Relaxed structures from a DFT study of the reaction O-H* + O-Hf(NEtMe)3* → (O)2Hf(NEtMe)2* + HNEtMe (later ligand exchange; following O-H* + Hf(NEtMe)4 → O-Hf(NEtMe)3* + HNEtMe; the grafted Hf is bonded to one O and one OH of the surface) on hydroxylated hexagonal La2O3(0001), with 10.0 OH per nm²

They can include metastable forms and reference structures, such as a clean host or a free molecule. Learned potentials proposed many of the starting structures, and made any amorphous part.

A slab (C9H35HfLa36N3O60), relaxed in r2SCAN+rVV10 with the first 45 atoms held:
144
Lattice="11.7859 0 0 -5.893 10.2069 0 0 0 30" pbc="T T F"
O 1.963 1.134 6
O 5.891 1.134 6
O 9.82 1.134 6
O -0.001 4.536 6
O 3.927 4.536 6
O 7.856 4.536 6
O -1.966 7.938 6
O 1.963 7.938 6
O 5.891 7.938 6
La -0.001 2.267 6.603
La 3.928 2.267 6.603
La 7.856 2.267 6.603
La -1.965 5.67 6.603
La 1.963 5.67 6.603
La 5.892 5.67 6.603
La -3.93 9.072 6.603
La -0.001 9.072 6.603
La 3.928 9.072 6.603
O 3.926 0 8.106
O 7.855 0 8.106
O 11.784 0 8.106
O 1.962 3.402 8.106
O 5.891 3.402 8.106
O 9.82 3.402 8.106
O -0.002 6.805 8.106
O 3.926 6.805 8.106
O 7.855 6.805 8.106
La 1.96 1.131 9.585
La 5.888 1.131 9.585
La 9.817 1.131 9.585
La -0.005 4.533 9.585
La 3.924 4.533 9.585
La 7.853 4.533 9.585
La -1.969 7.936 9.585
La 1.96 7.936 9.585
La 5.888 7.936 9.585
O -0.004 2.265 10.241
O 3.924 2.265 10.241
O 7.853 2.265 10.241
O -1.968 5.668 10.241
O 1.96 5.668 10.241
O 5.889 5.668 10.241
O -3.933 9.07 10.241
O -0.004 9.07 10.241
O 3.924 9.07 10.241
O 5.904 1.047 12.023
O 1.884 1.181 12.046
O 9.888 1.158 12.044
O 5.891 7.928 11.968
O 3.997 4.582 12.074
O 7.813 4.578 12.103
O -1.956 7.901 12.122
O 1.906 7.878 12.125
O -0.015 4.56 12.262
La -0.017 9.064 12.646
La 3.923 2.228 12.676
La 7.879 2.224 12.675
La 2.05 5.625 12.746
La 5.894 5.773 12.734
La 3.955 9.077 12.75
La -0.007 2.247 12.809
La -2.052 5.65 12.78
La -3.995 9.113 12.751
O 5.923 2.827 14.164
O 5.75 9.85 14.239
O 2.61 3.268 14.34
O 4.018 7.144 14.321
O -4.041 7.324 14.343
O 8.133 0.146 14.428
O 3.662 0.28 14.388
O 9.272 3.178 14.35
H 5.908 3.682 14.666
O -0.052 8.66 14.978
O 1.644 5.84 15.112
O 5.948 5.214 15.247
O -1.766 5.8 15.176
O 0.102 2.351 15.337
La 5.904 0.797 15.656
La 9.848 1.309 15.738
La 5.89 7.835 15.731
La 3.725 4.744 15.813
La 2.178 1.444 15.863
La 8.092 4.559 15.924
La 1.982 7.98 15.888
La -2.089 8.01 15.958
La -0.011 4.627 16.198
O 7.611 2.229 16.738
O 4.408 2.519 16.674
O -4.29 9.435 16.762
O 4.045 9.422 16.943
O -0.025 6.905 17.237
O 7.903 6.616 17.281
O 3.846 6.691 17.322
O -1.803 3.509 17.389
O 1.942 3.65 17.382
O -1.433 9.942 17.395
H 4.375 2.376 17.626
O 1.254 9.663 17.639
H 7.319 2.085 17.663
H 4.07 8.807 17.685
H -4.069 9.288 17.688
H 2.126 10.044 17.802
H 7.863 6.653 18.241
H -0.038 7.235 18.152
H 9.641 3.265 18.253
H 2.13 3.541 18.318
H 3.741 6.533 18.265
H 2.544 0.876 18.681
Hf -0.401 9.969 19.035
H -1.746 6.084 19.206
H 8.571 0.879 19.305
H 6.328 3.662 19.331
N 6.585 1.557 19.49
H 4.856 2.735 19.701
H 1.473 6.596 19.724
H 2.082 8.249 19.656
H 0.434 0.215 19.754
C 2.535 0.784 19.774
H 8.413 2.551 19.822
H -4.329 9.052 19.806
C 7.969 1.544 19.941
C 5.932 2.791 19.888
N 0.01 8.14 19.991
H -0.438 5.363 20.139
N 3.843 0.341 20.184
H 2.322 1.794 20.175
C -1.318 6.007 20.209
C 1.351 7.605 20.154
C -4.512 10.068 20.172
C -0.972 7.389 20.767
H -1.888 7.985 20.82
H -2.042 5.505 20.858
H 6.05 3.021 20.958
H 1.632 7.538 21.217
H -4.623 10.009 21.256
C 8.152 1.102 21.393
H 7.803 0.074 21.519
C 4.051 0.493 21.611
H 9.203 1.147 21.691
H -0.612 7.271 21.803
H 5.083 0.235 21.875
H 3.877 1.53 21.945
H 7.581 1.736 22.073
H -2.492 10.052 22.217

A slab (C9H35HfLa36N3O60), relaxed in r2SCAN+rVV10 with the first 45 atoms held:
144
Lattice="11.7859 0 0 -5.893 10.2069 0 0 0 30" pbc="T T F"
O 1.963 1.134 6
O 5.891 1.134 6
O 9.82 1.134 6
O -0.001 4.536 6
O 3.927 4.536 6
O 7.856 4.536 6
O -1.966 7.938 6
O 1.963 7.938 6
O 5.891 7.938 6
La -0.001 2.267 6.603
La 3.928 2.267 6.603
La 7.856 2.267 6.603
La -1.965 5.67 6.603
La 1.963 5.67 6.603
La 5.892 5.67 6.603
La -3.93 9.072 6.603
La -0.001 9.072 6.603
La 3.928 9.072 6.603
O 3.926 0 8.106
O 7.855 0 8.106
O 11.784 0 8.106
O 1.962 3.402 8.106
O 5.891 3.402 8.106
O 9.82 3.402 8.106
O -0.002 6.805 8.106
O 3.926 6.805 8.106
O 7.855 6.805 8.106
La 1.96 1.131 9.585
La 5.888 1.131 9.585
La 9.817 1.131 9.585
La -0.005 4.533 9.585
La 3.924 4.533 9.585
La 7.853 4.533 9.585
La -1.969 7.936 9.585
La 1.96 7.936 9.585
La 5.888 7.936 9.585
O -0.004 2.265 10.241
O 3.924 2.265 10.241
O 7.853 2.265 10.241
O -1.968 5.668 10.241
O 1.96 5.668 10.241
O 5.889 5.668 10.241
O -3.933 9.07 10.241
O -0.004 9.07 10.241
O 3.924 9.07 10.241
O 5.902 1.044 12.022
O 1.886 1.181 12.046
O 9.888 1.159 12.044
O 5.891 7.93 11.968
O 3.997 4.579 12.073
O 7.812 4.579 12.104
O -1.954 7.899 12.12
O 1.906 7.879 12.127
O -0.017 4.562 12.262
La -0.018 9.062 12.649
La 3.924 2.227 12.676
La 7.878 2.224 12.673
La 2.05 5.623 12.744
La 5.893 5.775 12.731
La 3.957 9.078 12.748
La -0.005 2.248 12.806
La -2.054 5.651 12.784
La -3.992 9.113 12.753
O 5.925 2.818 14.168
O 5.76 9.859 14.239
O 9.273 3.184 14.342
O 2.607 3.264 14.337
O 4.015 7.152 14.321
O -4.039 7.326 14.343
O 8.13 0.143 14.421
O 3.659 0.273 14.399
H 5.903 3.681 14.658
O -0.061 8.651 14.987
O 1.644 5.834 15.108
O 5.937 5.206 15.23
O -1.772 5.81 15.19
O 0.095 2.357 15.334
La 5.904 0.792 15.66
La 9.847 1.312 15.729
La 5.893 7.833 15.731
La 3.72 4.735 15.815
La 2.164 1.44 15.858
La 8.081 4.554 15.916
La 1.989 7.976 15.875
La -2.086 8.009 15.982
La -0.016 4.632 16.201
O 7.618 2.228 16.736
O 4.401 2.506 16.67
O -4.283 9.435 16.787
O 4.051 9.428 16.938
O 7.833 6.61 17.249
O 3.843 6.693 17.314
O -0.012 6.888 17.272
O -1.808 3.52 17.388
O 1.941 3.635 17.371
O -1.41 9.946 17.44
H 4.326 2.342 17.617
O 1.276 9.676 17.605
H 7.343 2.07 17.665
H 4.069 8.811 17.68
H -4.065 9.292 17.714
H 2.154 10.048 17.754
H 9.613 3.241 18.231
H 7.784 6.667 18.207
H 0.051 7.248 18.177
H 2.079 3.561 18.319
H 3.733 6.551 18.259
H 2.507 0.713 18.831
H -2.095 6.804 19.099
Hf -0.341 9.985 19.053
H 8.625 0.77 19.37
H 6.575 3.675 19.428
N 6.681 1.558 19.487
H 5.016 2.836 19.545
H 8.552 2.491 19.726
H 2.201 8.604 19.764
C 2.585 0.712 19.924
C 8.062 1.522 19.941
C 6.055 2.807 19.877
H 1.84 6.872 19.873
N 0.149 8.151 19.971
H 1.117 2.306 20.053
C -2.111 7.15 20.137
H 2.804 2.86 20.186
C 1.546 7.871 20.246
H -2.572 8.141 20.174
N 3.942 0.355 20.257
H -4.021 10.149 20.287
C 2.104 2.064 20.458
H -0.251 6.189 20.578
H -2.722 6.457 20.719
C -0.692 7.197 20.675
H 6.037 2.974 20.965
H 1.773 7.887 21.324
C 8.243 1.223 21.43
H 2.022 2.066 21.546
H 7.842 0.236 21.67
C 4.172 0.317 21.688
H 9.301 1.241 21.708
H -0.709 7.411 21.758
H -0.725 10.121 21.901
H 7.723 1.957 22.047
H 4.117 1.305 22.169
H -2.449 9.872 22.202

A slab (C9H35HfLa36N3O60), relaxed in r2SCAN+rVV10 with the first 45 atoms held:
144
Lattice="11.7859 0 0 -5.893 10.2069 0 0 0 30" pbc="T T F"
O 1.963 1.134 6
O 5.891 1.134 6
O 9.82 1.134 6
O -0.001 4.536 6
O 3.927 4.536 6
O 7.856 4.536 6
O -1.966 7.938 6
O 1.963 7.938 6
O 5.891 7.938 6
La -0.001 2.267 6.603
La 3.928 2.267 6.603
La 7.856 2.267 6.603
La -1.965 5.67 6.603
La 1.963 5.67 6.603
La 5.892 5.67 6.603
La -3.93 9.072 6.603
La -0.001 9.072 6.603
La 3.928 9.072 6.603
O 3.926 0 8.106
O 7.855 0 8.106
O 11.784 0 8.106
O 1.962 3.402 8.106
O 5.891 3.402 8.106
O 9.82 3.402 8.106
O -0.002 6.805 8.106
O 3.926 6.805 8.106
O 7.855 6.805 8.106
La 1.96 1.131 9.585
La 5.888 1.131 9.585
La 9.817 1.131 9.585
La -0.005 4.533 9.585
La 3.924 4.533 9.585
La 7.853 4.533 9.585
La -1.969 7.936 9.585
La 1.96 7.936 9.585
La 5.888 7.936 9.585
O -0.004 2.265 10.241
O 3.924 2.265 10.241
O 7.853 2.265 10.241
O -1.968 5.668 10.241
O 1.96 5.668 10.241
O 5.889 5.668 10.241
O -3.933 9.07 10.241
O -0.004 9.07 10.241
O 3.924 9.07 10.241
O 5.903 1.047 12.023
O 1.884 1.18 12.046
O 9.887 1.159 12.044
O 5.891 7.928 11.969
O 3.997 4.583 12.074
O 7.812 4.579 12.102
O -1.956 7.9 12.122
O 1.906 7.878 12.126
O -0.015 4.56 12.258
La -0.018 9.063 12.647
La 3.923 2.229 12.675
La 7.878 2.224 12.673
La 2.05 5.625 12.748
La 5.894 5.773 12.734
La 3.955 9.077 12.749
La -0.006 2.248 12.807
La -2.051 5.648 12.779
La -3.994 9.113 12.753
O 5.923 2.829 14.164
O 5.753 9.853 14.239
O 9.269 3.18 14.346
O 2.61 3.27 14.337
O 4.016 7.149 14.324
O -4.041 7.323 14.347
O 8.13 0.145 14.426
O 3.662 0.282 14.387
H 5.906 3.684 14.666
O -0.054 8.658 14.98
O 1.643 5.84 15.115
O 5.945 5.215 15.249
O -1.763 5.799 15.175
O 0.099 2.357 15.334
La 5.903 0.796 15.653
La 9.848 1.312 15.732
La 5.889 7.835 15.733
La 3.723 4.742 15.816
La 2.172 1.444 15.858
La 8.09 4.56 15.921
La 1.983 7.982 15.887
La -2.088 8.006 15.963
La -0.013 4.632 16.208
O 7.612 2.229 16.736
O 4.406 2.514 16.671
O -4.291 9.436 16.764
O 4.045 9.428 16.94
O 7.905 6.613 17.283
O 3.84 6.696 17.321
O -0.035 6.9 17.25
O -1.805 3.505 17.387
O 1.945 3.647 17.379
O -1.432 9.941 17.401
H 4.356 2.37 17.622
O 1.254 9.673 17.635
H 7.32 2.082 17.66
H 4.067 8.82 17.688
H -4.075 9.287 17.69
H 2.124 10.06 17.792
H -0.015 7.277 18.148
H 9.618 3.231 18.234
H 7.902 6.634 18.245
H 2.116 3.536 18.318
H 3.738 6.539 18.264
H 2.549 0.88 18.648
Hf -0.399 9.991 19.037
H 8.577 0.869 19.321
H 6.361 3.673 19.282
N 6.598 1.571 19.491
H 2.079 8.228 19.636
H 0.43 0.287 19.745
C 2.537 0.832 19.743
H 4.881 2.77 19.674
H 8.434 2.558 19.786
H 1.439 6.585 19.803
H -4.349 9.113 19.844
C 7.983 1.559 19.938
C 5.957 2.819 19.86
H -0.968 6.282 20.009
N 0.01 8.148 19.951
H 2.33 1.86 20.104
N 3.842 0.397 20.173
C 1.343 7.622 20.174
H -2 7.703 20.197
C -4.519 10.143 20.175
C -1.031 7.279 20.485
H 6.078 3.073 20.923
H 1.638 7.615 21.232
H -4.629 10.124 21.26
C 8.169 1.162 21.403
H 7.821 0.138 21.562
C 4.043 0.607 21.593
H 9.22 1.218 21.698
H 5.078 0.381 21.87
H 3.849 1.655 21.883
C -1.006 7.101 22.001
H 7.597 1.817 22.063
H -2.493 10.181 22.223
H -1.862 6.506 22.328
H -0.103 6.586 22.332
H -1.05 8.071 22.5

A slab (C9H35HfLa36N3O60), relaxed in r2SCAN+rVV10 with the first 45 atoms held:
144
Lattice="11.7859 0 0 -5.893 10.2069 0 0 0 30" pbc="T T F"
O 1.963 1.134 6
O 5.892 1.134 6
O 9.82 1.134 6
O -0.001 4.536 6
O 3.927 4.536 6
O 7.856 4.536 6
O -1.966 7.938 6
O 1.963 7.938 6
O 5.892 7.938 6
La -0.001 2.267 6.603
La 3.928 2.267 6.603
La 7.856 2.267 6.603
La -1.965 5.67 6.603
La 1.963 5.67 6.603
La 5.892 5.67 6.603
La -3.93 9.072 6.603
La -0.001 9.072 6.603
La 3.928 9.072 6.603
O 3.926 0 8.106
O 7.855 0 8.106
O 11.784 0 8.106
O 1.962 3.402 8.106
O 5.891 3.402 8.106
O 9.82 3.402 8.106
O -0.002 6.805 8.106
O 3.926 6.805 8.106
O 7.855 6.805 8.106
La 1.96 1.131 9.585
La 5.888 1.131 9.585
La 9.817 1.131 9.585
La -0.005 4.533 9.585
La 3.924 4.533 9.585
La 7.853 4.533 9.585
La -1.969 7.936 9.585
La 1.96 7.936 9.585
La 5.888 7.936 9.585
O -0.004 2.265 10.241
O 3.924 2.265 10.241
O 7.853 2.265 10.241
O -1.968 5.668 10.241
O 1.96 5.668 10.241
O 5.889 5.668 10.241
O -3.933 9.07 10.241
O -0.004 9.07 10.241
O 3.924 9.07 10.241
O 5.901 1.043 12.02
O 1.885 1.181 12.047
O 9.888 1.159 12.043
O 5.891 7.931 11.969
O 3.997 4.58 12.073
O 7.812 4.58 12.103
O -1.954 7.899 12.121
O 1.907 7.878 12.126
O -0.016 4.562 12.259
La -0.016 9.061 12.649
La 3.923 2.227 12.675
La 7.877 2.223 12.671
La 2.05 5.624 12.747
La 5.893 5.776 12.732
La 3.956 9.078 12.75
La -0.007 2.249 12.806
La -2.052 5.649 12.782
La -3.993 9.113 12.752
O 5.924 2.816 14.162
O 5.759 9.862 14.242
O 9.273 3.184 14.336
O 2.609 3.266 14.338
O 4.017 7.155 14.323
O -4.039 7.324 14.343
O 8.129 0.144 14.421
O 3.659 0.271 14.396
H 5.903 3.675 14.657
O -0.058 8.65 14.986
O 1.649 5.837 15.112
O 5.937 5.205 15.229
O -1.763 5.806 15.188
O 0.095 2.362 15.335
La 5.9 0.79 15.656
La 9.846 1.316 15.727
La 5.892 7.836 15.734
La 3.724 4.736 15.817
La 2.163 1.44 15.855
La 8.083 4.559 15.91
La 1.989 7.98 15.886
La -2.089 8.006 15.971
La -0.009 4.635 16.21
O 7.609 2.237 16.722
O 4.396 2.499 16.662
O -4.291 9.439 16.789
O 4.045 9.436 16.942
O 7.835 6.611 17.246
O 3.852 6.696 17.313
O 0.006 6.893 17.272
O -1.814 3.524 17.383
O 1.943 3.634 17.381
O -1.431 9.924 17.429
H 7.31 2.085 17.643
H 4.358 2.36 17.614
O 1.266 9.695 17.617
H 4.071 8.832 17.692
H -4.049 9.301 17.711
H 2.141 10.072 17.768
H 9.612 3.247 18.23
H 7.813 6.669 18.205
H 0.068 7.253 18.178
H 2.117 3.536 18.321
H 3.756 6.559 18.26
H 2.506 0.847 18.777
Hf -0.375 9.977 19.046
H -1.997 6.643 19.051
H 6.223 3.682 19.152
H 8.56 0.955 19.353
N 6.562 1.605 19.455
H 4.791 2.729 19.606
H 8.362 2.673 19.685
C 5.866 2.837 19.774
H 2.181 8.682 19.801
C 2.593 0.823 19.867
C 7.942 1.673 19.912
H 1.889 6.939 19.912
H -2.569 8.02 20.03
N 0.146 8.15 19.966
C -2.071 7.046 20.065
H 1.766 0.198 20.242
N 3.899 0.348 20.233
H 2.399 1.846 20.244
C 1.546 7.926 20.274
H -0.19 6.189 20.616
H -2.685 6.364 20.66
C -0.68 7.177 20.664
H 5.983 3.147 20.823
C 8.126 1.405 21.405
H 1.749 7.956 21.356
H 7.832 0.38 21.644
C 4.178 0.537 21.647
H 9.167 1.542 21.707
H -0.753 7.42 21.738
H 5.223 0.255 21.834
H 4.099 1.608 21.913
H 7.512 2.078 22.006
H -2.556 8.877 22.365
H 2.241 0.048 22.518
C -2.609 9.943 22.593
H -2.295 10.089 23.629

A slab (C9H35HfLa36N3O60), relaxed in r2SCAN+rVV10 with the first 45 atoms held:
144
Lattice="11.7859 0 0 -5.893 10.2069 0 0 0 30" pbc="T T F"
O 1.963 1.134 6
O 5.891 1.134 6
O 9.82 1.134 6
O -0.001 4.536 6
O 3.927 4.536 6
O 7.856 4.536 6
O -1.966 7.938 6
O 1.963 7.938 6
O 5.891 7.938 6
La -0.001 2.267 6.603
La 3.928 2.267 6.603
La 7.856 2.267 6.603
La -1.965 5.67 6.603
La 1.963 5.67 6.603
La 5.892 5.67 6.603
La -3.93 9.072 6.603
La -0.001 9.072 6.603
La 3.928 9.072 6.603
O 3.926 0 8.106
O 7.855 0 8.106
O 11.784 0 8.106
O 1.962 3.402 8.106
O 5.891 3.402 8.106
O 9.82 3.402 8.106
O -0.002 6.805 8.106
O 3.926 6.805 8.106
O 7.855 6.805 8.106
La 1.96 1.131 9.585
La 5.888 1.131 9.585
La 9.817 1.131 9.585
La -0.005 4.533 9.585
La 3.924 4.533 9.585
La 7.853 4.533 9.585
La -1.969 7.936 9.585
La 1.96 7.936 9.585
La 5.888 7.936 9.585
O -0.004 2.265 10.241
O 3.924 2.265 10.241
O 7.853 2.265 10.241
O -1.968 5.668 10.241
O 1.96 5.668 10.241
O 5.889 5.668 10.241
O -3.933 9.07 10.241
O -0.004 9.07 10.241
O 3.924 9.07 10.241
O 5.903 1.048 12.023
O 1.884 1.181 12.046
O 9.887 1.158 12.044
O 5.891 7.928 11.969
O 3.997 4.582 12.073
O 7.813 4.579 12.104
O -1.956 7.901 12.122
O 1.907 7.878 12.125
O -0.015 4.56 12.262
La -0.016 9.064 12.647
La 3.922 2.228 12.676
La 7.879 2.225 12.675
La 2.05 5.624 12.746
La 5.894 5.773 12.735
La 3.956 9.077 12.75
La -0.007 2.246 12.809
La -2.052 5.65 12.779
La -3.995 9.113 12.752
O 5.923 2.827 14.164
O 5.753 9.852 14.238
O 9.271 3.178 14.35
O 2.609 3.27 14.34
O 4.018 7.147 14.323
O -4.042 7.324 14.346
O 8.132 0.145 14.428
O 3.662 0.283 14.388
H 5.907 3.681 14.667
O -0.054 8.659 14.979
O 1.645 5.841 15.111
O -1.766 5.8 15.175
O 0.101 2.352 15.336
O 5.946 5.216 15.25
La 5.902 0.796 15.656
La 9.847 1.31 15.738
La 5.89 7.836 15.732
La 3.723 4.744 15.814
La 2.176 1.444 15.862
La 8.09 4.559 15.923
La 1.983 7.982 15.886
La -2.088 8.008 15.961
La -0.011 4.628 16.196
O 7.609 2.23 16.736
O 4.406 2.518 16.673
O -4.289 9.436 16.763
O 4.044 9.424 16.943
O -0.026 6.903 17.24
O 7.907 6.614 17.285
O 3.842 6.695 17.322
O -1.804 3.508 17.386
O 1.942 3.651 17.382
O -1.432 9.942 17.396
H 4.371 2.378 17.625
O 1.254 9.666 17.639
H 7.318 2.085 17.661
H 4.068 8.807 17.683
H -4.068 9.291 17.689
H 2.127 10.045 17.801
H 7.869 6.644 18.245
H -0.034 7.233 18.155
H 9.644 3.263 18.251
H 2.122 3.544 18.32
H 3.733 6.536 18.264
H 2.543 0.886 18.685
Hf -0.4 9.973 19.036
H -1.706 6.051 19.236
H 8.572 0.892 19.304
H 6.317 3.663 19.302
N 6.583 1.562 19.492
H 4.851 2.736 19.698
H 1.503 6.619 19.736
H 2.093 8.278 19.659
H 0.432 0.24 19.767
C 2.537 0.796 19.778
H 8.406 2.573 19.788
H -4.339 9.071 19.817
C 7.971 1.566 19.932
C 5.928 2.799 19.876
N 0.022 8.146 19.993
N 3.844 0.346 20.184
H 2.33 1.809 20.178
H -0.38 5.367 20.173
C -1.272 5.995 20.238
C 1.369 7.629 20.16
C -4.514 10.088 20.182
C -0.95 7.391 20.777
H -1.877 7.972 20.82
H 6.053 3.046 20.94
H -1.982 5.487 20.897
H 1.65 7.571 21.224
H -4.621 10.032 21.267
C 8.169 1.156 21.391
H 7.839 0.124 21.539
C 4.057 0.493 21.611
H 9.22 1.227 21.685
H -0.592 7.294 21.816
H 5.091 0.238 21.869
H 3.882 1.529 21.948
H 7.588 1.793 22.061
H -2.481 10.048 22.218

A slab (C6H26HfLa36N2O60), relaxed in r2SCAN+rVV10 with the first 45 atoms held:
131
Lattice="11.7859 0 0 -5.893 10.2069 0 0 0 30" pbc="T T F"
O 1.963 1.134 6
O 5.891 1.134 6
O 9.82 1.134 6
O -0.001 4.536 6
O 3.927 4.536 6
O 7.856 4.536 6
O -1.966 7.938 6
O 1.963 7.938 6
O 5.891 7.938 6
La -0.001 2.267 6.603
La 3.928 2.267 6.603
La 7.856 2.267 6.603
La -1.965 5.67 6.603
La 1.963 5.67 6.603
La 5.892 5.67 6.603
La -3.93 9.072 6.603
La -0.001 9.072 6.603
La 3.928 9.072 6.603
O 3.926 0 8.106
O 7.855 0 8.106
O 11.784 0 8.106
O 1.962 3.402 8.106
O 5.891 3.402 8.106
O 9.82 3.402 8.106
O -0.002 6.805 8.106
O 3.926 6.805 8.106
O 7.855 6.805 8.106
La 1.96 1.131 9.585
La 5.888 1.131 9.585
La 9.817 1.131 9.585
La -0.005 4.533 9.585
La 3.924 4.533 9.585
La 7.853 4.533 9.585
La -1.969 7.936 9.585
La 1.96 7.936 9.585
La 5.888 7.936 9.585
O -0.004 2.265 10.241
O 3.924 2.265 10.241
O 7.853 2.265 10.241
O -1.968 5.668 10.241
O 1.96 5.668 10.241
O 5.889 5.668 10.241
O -3.933 9.07 10.241
O -0.004 9.07 10.241
O 3.924 9.07 10.241
O 5.884 1.047 12.02
O 1.895 1.172 12.031
O 9.882 1.18 12.04
O 5.889 7.927 11.954
O 3.982 4.572 12.092
O 7.791 4.576 12.084
O -1.925 7.879 12.125
O 1.939 7.895 12.144
O -0.013 4.565 12.287
La 3.909 2.225 12.67
La 7.855 2.227 12.681
La 5.888 5.781 12.746
La -3.981 9.092 12.737
La -0.004 9.063 12.65
La 4.002 9.11 12.739
La -0.001 2.234 12.803
La -2.073 5.638 12.776
La 2.048 5.63 12.759
O 5.864 2.796 14.188
O 5.972 9.902 14.183
O 2.496 3.223 14.311
O -4.044 7.184 14.298
O 4.059 7.237 14.296
O 3.633 0.159 14.389
O 8.135 0.216 14.396
O 9.168 3.249 14.372
H 5.882 3.654 14.684
O 0.006 8.635 14.985
O -1.696 5.844 15.189
O 1.704 5.82 15.162
O -0.072 2.383 15.335
O 5.868 5.188 15.273
La 5.875 0.77 15.689
La 1.98 1.339 15.73
La 5.906 7.803 15.771
La 2.135 8.034 15.808
La 9.649 1.405 15.853
La 3.684 4.614 15.88
La 8.059 4.672 15.901
La -2.095 8.048 15.871
La -0.008 4.606 16.137
O 4.183 2.297 16.641
O 7.442 2.401 16.757
O -4.232 9.406 16.812
O 4.309 9.428 16.758
O 3.87 6.639 17.238
O 7.903 6.651 17.285
O -1.868 3.606 17.405
O 1.831 3.597 17.399
O 1.554 9.761 17.405
O 0.067 7.188 17.456
O -1.384 9.713 17.477
H 4.184 2.024 17.566
H 3.885 9.304 17.615
H 7.347 2.11 17.675
H -3.844 9.323 17.69
H 3.831 6.69 18.197
H -3.913 6.81 18.232
H 2.097 3.425 18.306
H 9.645 3.483 18.317
H 0.196 6.805 18.339
Hf 0.13 9.264 18.6
H 5.404 3.416 18.731
H 3.951 1.391 19.396
H -2.106 7.471 19.611
N 5.934 0.885 19.661
C 5.044 3.232 19.749
H 4.119 3.8 19.902
H 2.569 7.944 19.889
C 4.814 1.732 19.986
N 0.497 7.894 20.197
H 7.862 0.387 20.328
H 7.57 2.123 20.283
H 5.784 3.633 20.444
H 1.972 6.369 20.442
C 7.091 1.15 20.49
C 1.828 7.463 20.542
C -1.895 7.782 20.642
H -1.971 8.874 20.693
H 4.515 1.607 21.045
H -0.471 6.213 21.038
C -0.504 7.32 21.058
H -2.67 7.363 21.285
H 6.851 1.135 21.567
H 2.105 7.72 21.579
H -0.333 7.599 22.114

A slab (C6H26HfLa36N2O60), relaxed in r2SCAN+rVV10 with the first 45 atoms held:
131
Lattice="11.7859 0 0 -5.893 10.2069 0 0 0 30" pbc="T T F"
O 1.963 1.134 6
O 5.891 1.134 6
O 9.82 1.134 6
O -0.001 4.536 6
O 3.927 4.536 6
O 7.856 4.536 6
O -1.966 7.938 6
O 1.963 7.938 6
O 5.891 7.938 6
La -0.001 2.267 6.603
La 3.928 2.267 6.603
La 7.856 2.267 6.603
La -1.965 5.67 6.603
La 1.963 5.67 6.603
La 5.892 5.67 6.603
La -3.93 9.072 6.603
La -0.001 9.072 6.603
La 3.928 9.072 6.603
O 3.926 0 8.106
O 7.855 0 8.106
O 11.784 0 8.106
O 1.962 3.402 8.106
O 5.891 3.402 8.106
O 9.82 3.402 8.106
O -0.002 6.805 8.106
O 3.926 6.805 8.106
O 7.855 6.805 8.106
La 1.96 1.131 9.585
La 5.888 1.131 9.585
La 9.817 1.131 9.585
La -0.005 4.533 9.585
La 3.924 4.533 9.585
La 7.853 4.533 9.585
La -1.969 7.936 9.585
La 1.96 7.936 9.585
La 5.888 7.936 9.585
O -0.004 2.265 10.241
O 3.924 2.265 10.241
O 7.853 2.265 10.241
O -1.968 5.668 10.241
O 1.96 5.668 10.241
O 5.889 5.668 10.241
O -3.933 9.07 10.241
O -0.004 9.07 10.241
O 3.924 9.07 10.241
O 5.89 7.923 11.949
O 5.885 1.051 12.02
O 1.898 1.172 12.032
O 9.882 1.178 12.036
O 3.979 4.572 12.091
O 7.79 4.57 12.086
O -1.927 7.885 12.122
O 1.934 7.897 12.142
O -0.012 4.565 12.312
La 3.909 2.228 12.675
La 7.859 2.226 12.681
La 5.889 5.78 12.744
La -3.984 9.091 12.738
La -0.006 9.066 12.653
La 4.002 9.107 12.732
La -0.001 2.228 12.799
La -2.078 5.646 12.773
La 2.052 5.636 12.763
O 5.874 2.794 14.191
O 5.955 9.874 14.176
O 2.491 3.239 14.322
O -4.049 7.173 14.285
O 4.046 7.231 14.288
O 3.635 0.177 14.393
O 8.147 0.2 14.398
O 9.194 3.243 14.37
H 5.876 3.654 14.685
O 0.004 8.634 14.988
O -1.704 5.846 15.178
O 1.695 5.841 15.175
O -0.059 2.343 15.325
O 5.863 5.187 15.269
La 5.868 0.77 15.705
La 2.007 1.345 15.753
La 9.655 1.392 15.849
La 5.906 7.805 15.76
La 2.144 8.05 15.793
La 3.68 4.633 15.892
La 8.059 4.669 15.888
La -2.095 8.051 15.887
La -0.015 4.572 16.068
O 4.198 2.328 16.656
O 7.455 2.396 16.758
O -4.247 9.405 16.805
O 4.304 9.424 16.766
O 3.881 6.653 17.235
O 7.898 6.646 17.276
O -1.857 3.617 17.391
O 1.81 3.598 17.386
O 1.521 9.752 17.393
O -0.07 7.218 17.499
O -1.398 9.749 17.467
H 4.185 2.055 17.581
H 3.91 9.282 17.634
H 7.404 2.11 17.68
H -3.864 9.319 17.685
H 3.88 6.763 18.19
H 7.87 6.776 18.227
H 2.031 3.474 18.313
H 9.684 3.515 18.314
H -0.144 6.727 18.33
Hf 0.117 9.229 18.602
H 5.462 3.296 18.817
H 1.738 6.501 19.107
H 3.926 1.31 19.411
N 5.876 0.756 19.793
C 5.039 3.127 19.813
H 4.118 3.714 19.904
C 4.76 1.635 20.047
H 3.376 8.147 19.982
C 1.638 6.859 20.142
N 0.615 7.885 20.202
H 7.51 1.987 20.429
H 5.744 3.52 20.547
H 7.759 0.243 20.56
H 3.754 6.504 20.559
C 3.024 7.32 20.608
C 7.006 1.033 20.656
H 1.344 5.978 20.742
H 4.402 1.527 21.089
H 3.004 7.677 21.639
C 0.145 8.086 21.559
H -0.625 8.861 21.582
H 6.718 1.072 21.721
H -0.292 7.166 21.983
H 0.936 8.409 22.255
